Relaxed surfaces of Hf2MoPd (P4/mmm)

Miller indices refer to the conventional cell with roughly a = 3.3 Å, c = 6.6 Å. A slab's termination, or an adsorbate's site, needn't be the most stable one. Unless it was free, the lattice is the bulk crystal's, which may come from another functional.

A (110) slab (8 Hf, 4 Mo and 4 Pd atoms), relaxed in r2SCAN:
16
Lattice="4.7011 0 0 0 6.5376 0 0 0 22.0517" pbc="T T F"
Mo 2.351 0 7.587
Hf 0 1.563 7.561
Pd 2.351 3.269 7.64
Hf 0 4.974 7.561
Mo 0 0 9.848
Hf 2.351 1.589 9.843
Pd 0 3.269 9.831
Hf 2.351 4.948 9.843
Mo 2.351 0 12.203
Hf 0 1.589 12.209
Pd 2.351 3.269 12.221
Hf 0 4.948 12.209
Pd 0 3.269 14.412
Mo 0 0 14.464
Hf 2.351 1.563 14.49
Hf 2.351 4.974 14.49

A (110) slab with S added as an adsorbate (16 Hf, 8 Mo, 8 Pd and 1 S atoms), relaxed in r2SCAN with the first 16 atoms held:
33
Lattice="4.7011 6.5376 0 -4.7011 6.5376 0 0 0 22.0517" pbc="T T F"
Hf 0 1.563 6.311
Hf 0 4.974 6.311
Mo -2.351 6.538 6.337
Mo 2.351 6.538 6.337
Hf 0 8.101 6.311
Hf 0 11.512 6.311
Pd -2.351 3.269 6.39
Pd 2.351 3.269 6.39
Mo 0 0 8.598
Pd 0 3.269 8.581
Hf -2.351 4.948 8.593
Hf 2.351 4.948 8.593
Mo 0 6.538 8.598
Hf -2.351 8.127 8.593
Hf 2.351 8.127 8.593
Pd 0 9.806 8.581
Pd 2.351 3.288 10.933
Pd 2.351 9.789 10.933
Hf -0.012 1.58 10.962
Hf 0.014 4.957 10.962
Mo -2.35 6.538 10.979
Mo 2.35 6.539 10.981
Hf 0.013 8.12 10.961
Hf -0.014 11.494 10.962
Pd -0.001 3.268 13.138
Pd 0.001 9.808 13.138
Hf -2.352 4.878 13.222
Mo -4.689 6.539 13.238
Mo -0.015 6.539 13.239
Hf -2.35 8.199 13.22
Hf 2.349 5.009 13.286
Hf 2.35 8.068 13.285
S -2.343 6.539 15.018
